Relaxed crystal structures

ScRhZn (Cmcm), relaxed in r2SCAN:
{"group": "Cmcm", "cell": {"a": 4.134, "b": 9.07, "c": 5.293}, "sites": [["Sc", "4c", 0, 0.2901, 0.25], ["Rh", "4c", 0, 0.592, 0.25], ["Zn", "4a", 0, 0, 0]]}

Sr3Rh8B6 (Fmmm), relaxed in r2SCAN:
{"group": "Fmmm", "cell": {"a": 5.577, "b": 9.964, "c": 17.104}, "sites": [["Sr", "4a", 0, 0, 0], ["Sr", "8i", 0, 0, 0.1833], ["Rh", "8f", 0.25, 0.25, 0.25], ["Rh", "8i", 0, 0, 0.4133], ["Rh", "16j", 0.25, 0.25, 0.0842], ["B", "8h", 0, 0.3358, 0], ["B", "16m", 0, 0.1653, 0.3309]]}

Rh2ZrSi (Cmcm), relaxed in r2SCAN:
{"group": "Cmcm", "cell": {"a": 3.6, "b": 9.831, "c": 6.938}, "sites": [["Rh", "8f", 0, 0.1399, 0.0493], ["Zr", "4c", 0, 0.4443, 0.25], ["Si", "4c", 0, 0.7259, 0.25]]}

SrRh3Si2 (Imma), relaxed in r2SCAN:
{"group": "Imma", "cell": {"a": 7.036, "b": 9.883, "c": 5.682}, "sites": [["Sr", "4e", 0, 0.25, 0.7247], ["Rh", "4c", 0.25, 0.25, 0.25], ["Rh", "8f", 0.2821, 0, 0], ["Si", "8h", 0, 0.0776, 0.2031]]}
